Relaxed surfaces of Zr8ON2 (C2/m)

Miller indices refer to the conventional cell with roughly a = 10.3 Å, b = 7.7 Å, c = 4.9 Å, beta = 91.3°. A slab's termination, or an adsorbate's site, needn't be the most stable one. Unless it was free, the lattice is the bulk crystal's, which may come from another functional.

A (001) slab (8 N, 4 O and 32 Zr atoms), relaxed in RPBE:
44
Lattice="6.4646 0 0 -2.8409 12.4109 0 0 0 24.8384" pbc="T T F"
O 0.059 0.02 7.727
Zr -0.207 1.874 8.686
N 5.04 3.73 8.734
Zr 0.378 5.029 8.718
Zr 1.598 8.189 8.748
N 0.319 9.944 8.728
Zr 2.147 11.295 8.655
Zr -1.068 11.668 8.685
Zr 3.746 5.493 8.796
Zr 3.207 2.426 8.997
Zr -1.494 8.594 8.984
Zr 1.349 1.033 11.14
Zr 4.529 0.595 11.171
N 3.133 2.354 11.209
Zr 1.882 4.207 11.176
Zr -0.15 6.8 11.169
Zr 3.14 7.261 11.163
N -1.538 8.558 11.226
Zr 0.341 9.943 11.237
Zr 3.669 10.404 11.166
Zr 5.037 3.73 11.256
O 1.713 6.138 12.426
O 3.546 12.345 12.412
Zr 3.063 2.343 13.582
N 4.966 3.719 13.63
Zr -1.547 8.541 13.602
N 0.332 9.926 13.613
Zr -0.247 1.865 13.662
Zr 0.286 5.04 13.699
Zr 3.57 5.477 13.667
Zr 1.59 8.079 13.673
Zr 2.119 11.222 13.675
Zr -1.057 11.684 13.67
Zr 4.892 3.647 15.842
Zr 0.288 9.89 15.855
Zr 4.354 0.58 16.043
Zr 1.256 1.044 16.121
N 3.059 2.342 16.104
N -1.526 8.539 16.111
Zr 3.661 10.294 16.09
Zr 1.842 4.199 16.153
Zr -0.138 6.816 16.153
Zr 3.111 7.188 16.183
O 1.575 6.052 17.111

A (001) slab with CO added as an adsorbate (1 C, 8 N, 5 O and 32 Zr atoms), relaxed in RPBE with the first 23 atoms held:
46
Lattice="6.4646 0 0 -2.8409 12.4109 0 0 0 24.8384" pbc="T T F"
O 0.059 0.02 6.477
Zr -0.207 1.874 7.436
Zr 2.147 11.295 7.405
Zr -1.068 11.668 7.435
N 5.04 3.73 7.484
Zr 0.378 5.029 7.468
Zr 3.746 5.493 7.546
Zr 1.598 8.189 7.498
N 0.319 9.944 7.478
Zr 3.207 2.426 7.747
Zr -1.494 8.594 7.734
Zr 4.529 0.595 9.921
Zr 1.349 1.033 9.89
Zr 1.882 4.207 9.926
Zr -0.15 6.8 9.919
Zr 3.14 7.261 9.913
Zr 3.669 10.404 9.916
N 3.133 2.354 9.959
Zr 5.037 3.73 10.006
N -1.538 8.558 9.976
Zr 0.341 9.943 9.987
O 1.713 6.138 11.176
O 3.546 12.345 11.162
Zr 3.173 2.246 12.319
N 4.957 3.731 12.388
Zr 0.214 5.129 12.405
Zr 3.508 5.451 12.35
Zr 1.62 8.11 12.439
Zr -1.529 8.451 12.35
N 0.316 9.933 12.368
Zr -1.13 11.615 12.383
Zr -0.135 1.918 12.504
Zr 2.05 11.334 12.479
Zr 4.822 3.78 14.589
Zr 0.214 9.827 14.576
N -1.535 8.438 14.839
C -0.001 2.322 14.871
N 3.204 2.278 14.921
Zr 1.66 3.924 14.886
Zr -0.054 6.754 14.911
Zr 3.201 6.948 14.933
Zr 3.629 10.233 14.892
Zr 1.546 0.748 15.041
Zr 4.87 0.729 15.048
O 1.608 5.866 15.831
O 3.6 11.969 15.958

A (001) slab with CO added as an adsorbate (1 C, 8 N, 5 O and 32 Zr atoms), relaxed in RPBE with the first 23 atoms held:
46
Lattice="6.4646 0 0 -2.8409 12.4109 0 0 0 24.8384" pbc="T T F"
O 0.059 0.02 6.477
Zr -0.207 1.874 7.436
Zr 2.147 11.295 7.405
Zr -1.068 11.668 7.435
N 5.04 3.73 7.484
Zr 0.378 5.029 7.468
Zr 3.746 5.493 7.546
Zr 1.598 8.189 7.498
N 0.319 9.944 7.478
Zr 3.207 2.426 7.747
Zr -1.494 8.594 7.734
Zr 4.529 0.595 9.921
Zr 1.349 1.033 9.89
Zr 1.882 4.207 9.926
Zr -0.15 6.8 9.919
Zr 3.14 7.261 9.913
Zr 3.669 10.404 9.916
N 3.133 2.354 9.959
Zr 5.037 3.73 10.006
N -1.538 8.558 9.976
Zr 0.341 9.943 9.987
O 1.713 6.138 11.176
O 3.546 12.345 11.162
Zr 3.026 2.349 12.326
Zr -1.487 8.491 12.35
Zr -0.262 1.872 12.41
N 4.946 3.718 12.37
Zr 0.261 5.058 12.439
Zr 3.547 5.456 12.373
Zr 1.643 8.086 12.444
N 0.349 9.922 12.412
Zr 2.113 11.247 12.429
Zr -1.062 11.681 12.423
Zr 4.842 3.718 14.574
Zr 0.389 9.929 14.677
Zr 4.29 0.676 14.819
N 2.921 2.328 14.835
N -1.462 8.434 14.836
Zr 3.733 10.17 14.82
Zr 1.102 0.924 14.917
Zr 1.755 4.133 14.911
Zr -0.058 6.782 14.921
Zr 3.218 7.029 14.938
C 1.908 11.09 15.662
O 1.634 6.004 15.896
O 2.984 11.938 16.024

A (001) slab with H added as an adsorbate (1 H, 8 N, 4 O and 32 Zr atoms), relaxed in RPBE with the first 23 atoms held:
45
Lattice="6.4646 0 0 -2.8409 12.4109 0 0 0 24.8384" pbc="T T F"
O 0.059 0.02 6.477
Zr -0.207 1.874 7.436
Zr 2.147 11.295 7.405
Zr -1.068 11.668 7.435
N 5.04 3.73 7.484
Zr 0.378 5.029 7.468
Zr 3.746 5.493 7.546
Zr 1.598 8.189 7.498
N 0.319 9.944 7.478
Zr 3.207 2.426 7.747
Zr -1.494 8.594 7.734
Zr 4.529 0.595 9.921
Zr 1.349 1.033 9.89
Zr 1.882 4.207 9.926
Zr -0.15 6.8 9.919
Zr 3.14 7.261 9.913
Zr 3.669 10.404 9.916
N 3.133 2.354 9.959
Zr 5.037 3.73 10.006
N -1.538 8.558 9.976
Zr 0.341 9.943 9.987
O 1.713 6.138 11.176
O 3.546 12.345 11.162
Zr 3.07 2.336 12.332
Zr -1.554 8.539 12.347
Zr -0.233 1.87 12.408
N 4.969 3.717 12.379
Zr 0.284 5.043 12.447
Zr 3.57 5.477 12.416
Zr 1.588 8.082 12.421
N 0.332 9.929 12.372
Zr 2.126 11.233 12.444
Zr -1.054 11.689 12.405
Zr 4.889 3.653 14.584
Zr 0.265 9.887 14.593
Zr 4.413 0.59 14.84
N 3.06 2.31 14.822
N -1.553 8.538 14.842
Zr 1.25 1.002 14.89
Zr 1.833 4.178 14.896
Zr -0.15 6.807 14.9
Zr 3.1 7.184 14.932
Zr 3.674 10.339 14.87
O 1.564 6.036 15.853
H 3.331 12.234 15.868

A (001) slab with H added as an adsorbate (1 H, 8 N, 4 O and 32 Zr atoms), relaxed in RPBE with the first 23 atoms held:
45
Lattice="6.4646 0 0 -2.8409 12.4109 0 0 0 24.8384" pbc="T T F"
O 0.059 0.02 6.477
Zr -0.207 1.874 7.436
Zr 2.147 11.295 7.405
Zr -1.068 11.668 7.435
N 5.04 3.73 7.484
Zr 0.378 5.029 7.468
Zr 3.746 5.493 7.546
Zr 1.598 8.189 7.498
N 0.319 9.944 7.478
Zr 3.207 2.426 7.747
Zr -1.494 8.594 7.734
Zr 4.529 0.595 9.921
Zr 1.349 1.033 9.89
Zr 1.882 4.207 9.926
Zr -0.15 6.8 9.919
Zr 3.14 7.261 9.913
Zr 3.669 10.404 9.916
N 3.133 2.354 9.959
Zr 5.037 3.73 10.006
N -1.538 8.558 9.976
Zr 0.341 9.943 9.987
O 1.713 6.138 11.176
O 3.546 12.345 11.162
Zr 3.063 2.348 12.327
Zr -0.246 1.858 12.408
N 4.974 3.711 12.392
Zr 3.573 5.475 12.416
Zr 1.59 8.085 12.429
Zr -1.542 8.536 12.354
N 0.318 9.924 12.376
Zr 2.104 11.22 12.398
Zr -1.061 11.687 12.424
Zr 0.286 5.044 12.456
Zr 4.892 3.631 14.601
Zr 0.307 9.923 14.636
Zr 4.32 0.508 14.807
N 3.073 2.32 14.832
N -1.534 8.57 14.848
Zr 3.594 10.279 14.838
Zr 1.256 1.075 14.868
Zr 1.856 4.209 14.899
Zr -0.137 6.837 14.908
Zr 3.12 7.176 14.926
H 1.788 11.019 15.798
O 1.574 6.06 15.859

A (001) slab with S added as an adsorbate (8 N, 4 O, 1 S and 32 Zr atoms), relaxed in RPBE with the first 23 atoms held:
45
Lattice="6.4646 0 0 -2.8409 12.4109 0 0 0 24.8384" pbc="T T F"
O 0.059 0.02 6.477
Zr -0.207 1.874 7.436
Zr 2.147 11.295 7.405
Zr -1.068 11.668 7.435
N 5.04 3.73 7.484
Zr 0.378 5.029 7.468
Zr 3.746 5.493 7.546
Zr 1.598 8.189 7.498
N 0.319 9.944 7.478
Zr 3.207 2.426 7.747
Zr -1.494 8.594 7.734
Zr 4.529 0.595 9.921
Zr 1.349 1.033 9.89
Zr 1.882 4.207 9.926
Zr -0.15 6.8 9.919
Zr 3.14 7.261 9.913
Zr 3.669 10.404 9.916
N 3.133 2.354 9.959
Zr 5.037 3.73 10.006
N -1.538 8.558 9.976
Zr 0.341 9.943 9.987
O 1.713 6.138 11.176
O 3.546 12.345 11.162
Zr 3.068 2.348 12.336
Zr -1.56 8.528 12.344
Zr -0.241 1.862 12.407
N 4.975 3.72 12.375
Zr 0.296 5.035 12.44
Zr 3.578 5.482 12.405
Zr 1.59 8.084 12.415
N 0.321 9.926 12.36
Zr 2.106 11.24 12.436
Zr -1.068 11.688 12.436
Zr 4.911 3.669 14.574
Zr 0.268 9.87 14.565
Zr 4.372 0.607 14.848
N 3.074 2.361 14.813
N -1.541 8.515 14.827
Zr 1.252 1.095 14.937
Zr 1.86 4.215 14.889
Zr -0.146 6.803 14.889
Zr 3.107 7.167 14.923
Zr 3.654 10.28 14.878
O 1.567 6.055 15.863
S 3.285 12.201 16.53

A (001) slab with S added as an adsorbate (8 N, 4 O, 1 S and 32 Zr atoms), relaxed in RPBE with the first 23 atoms held:
45
Lattice="6.4646 0 0 -2.8409 12.4109 0 0 0 24.8384" pbc="T T F"
O 0.059 0.02 6.477
Zr -0.207 1.874 7.436
Zr 2.147 11.295 7.405
Zr -1.068 11.668 7.435
N 5.04 3.73 7.484
Zr 0.378 5.029 7.468
Zr 3.746 5.493 7.546
Zr 1.598 8.189 7.498
N 0.319 9.944 7.478
Zr 3.207 2.426 7.747
Zr -1.494 8.594 7.734
Zr 4.529 0.595 9.921
Zr 1.349 1.033 9.89
Zr 1.882 4.207 9.926
Zr -0.15 6.8 9.919
Zr 3.14 7.261 9.913
Zr 3.669 10.404 9.916
N 3.133 2.354 9.959
Zr 5.037 3.73 10.006
N -1.538 8.558 9.976
Zr 0.341 9.943 9.987
O 1.713 6.138 11.176
O 3.546 12.345 11.162
Zr 3.122 2.303 12.331
Zr 3.55 5.463 12.348
Zr -0.194 1.909 12.399
N 4.957 3.739 12.392
Zr -1.484 8.445 12.361
N 0.321 9.935 12.366
Zr -1.137 11.611 12.375
Zr 0.272 5.085 12.472
Zr 1.666 8.135 12.47
Zr 2.032 11.341 12.454
Zr 4.883 3.704 14.619
Zr 0.226 9.951 14.611
Zr 3.592 10.097 14.728
N 3.125 2.285 14.755
Zr 4.659 0.699 14.932
Zr 1.5 0.819 14.886
Zr 0.05 6.836 14.915
Zr 3.315 6.935 14.931
N -1.459 8.454 14.877
Zr 1.74 4.022 15.033
O 1.699 5.946 15.887
S -0.059 2.353 16.286

A (001) slab with CO added as an adsorbate (1 C, 8 N, 5 O and 32 Zr atoms), relaxed in r2SCAN with the first 23 atoms held:
46
Lattice="6.4207 0 0 -2.7838 12.3156 0 0 0 24.7572" pbc="T T F"
O -2.709 12.294 6.48
Zr -0.218 1.818 7.407
Zr 2.213 11.147 7.392
Zr -0.985 11.583 7.423
N 5.026 3.686 7.489
Zr 0.426 4.933 7.457
Zr 3.773 5.462 7.541
Zr 1.588 8.064 7.455
N 0.367 9.844 7.487
Zr 3.171 2.417 7.723
Zr -1.476 8.53 7.713
Zr 4.479 0.571 9.899
Zr 1.316 1.072 9.856
N 3.114 2.348 9.917
Zr 1.912 4.213 9.899
Zr -0.157 6.729 9.897
Zr 3.102 7.259 9.881
N -1.51 8.507 9.933
Zr 3.711 10.364 9.889
Zr 5.032 3.673 9.973
Zr 0.392 9.835 9.958
O 1.717 6.093 11.135
O 3.565 12.251 11.122
Zr -0.314 1.809 12.333
Zr 3.015 2.406 12.264
N 4.95 3.686 12.332
Zr 1.557 7.958 12.332
Zr -1.555 8.52 12.29
N 0.372 9.823 12.327
Zr 0.359 4.917 12.402
Zr 3.612 5.482 12.362
Zr 2.211 11.054 12.4
Zr -0.961 11.654 12.474
Zr 4.908 3.607 14.534
Zr 0.414 9.721 14.538
Zr 4.071 0.565 14.658
N -1.513 8.502 14.727
N 2.996 2.429 14.752
Zr 1.92 4.348 14.85
Zr -0.217 6.728 14.839
Zr 1.118 1.337 14.888
Zr 2.99 7.317 14.874
Zr 3.848 10.358 14.877
C -0.618 11.644 15.039
O 1.538 6.142 15.805
O -1.777 11.901 16.036

A (001) slab with H added as an adsorbate (1 H, 8 N, 4 O and 32 Zr atoms), relaxed in r2SCAN with the first 23 atoms held:
45
Lattice="6.4207 0 0 -2.7838 12.3156 0 0 0 24.7572" pbc="T T F"
O -2.709 12.294 6.48
Zr -0.218 1.818 7.407
Zr 2.213 11.147 7.392
Zr -0.985 11.583 7.423
N 5.026 3.686 7.489
Zr 0.426 4.933 7.457
Zr 3.773 5.462 7.541
Zr 1.588 8.064 7.455
N 0.367 9.844 7.487
Zr 3.171 2.417 7.723
Zr -1.476 8.53 7.713
Zr 4.479 0.571 9.899
Zr 1.316 1.072 9.856
N 3.114 2.348 9.917
Zr 1.912 4.213 9.899
Zr -0.157 6.729 9.897
Zr 3.102 7.259 9.881
N -1.51 8.507 9.933
Zr 3.711 10.364 9.889
Zr 5.032 3.673 9.973
Zr 0.392 9.835 9.958
O 1.717 6.093 11.135
O 3.565 12.251 11.122
Zr 3.044 2.341 12.283
N 4.952 3.678 12.338
Zr -1.533 8.498 12.297
N 0.371 9.841 12.333
Zr -0.986 11.615 12.342
Zr -0.246 1.824 12.357
Zr 0.32 4.967 12.399
Zr 3.58 5.452 12.353
Zr 1.578 7.987 12.371
Zr 2.178 11.107 12.395
Zr 4.887 3.623 14.525
Zr 0.308 9.815 14.532
N 3.042 2.303 14.739
Zr 4.363 0.58 14.777
Zr 1.223 1.034 14.813
Zr 1.848 4.173 14.845
Zr -0.148 6.75 14.836
N -1.523 8.489 14.758
Zr 3.694 10.296 14.819
Zr 3.077 7.168 14.863
O 1.571 6.02 15.771
H 3.341 12.175 15.794
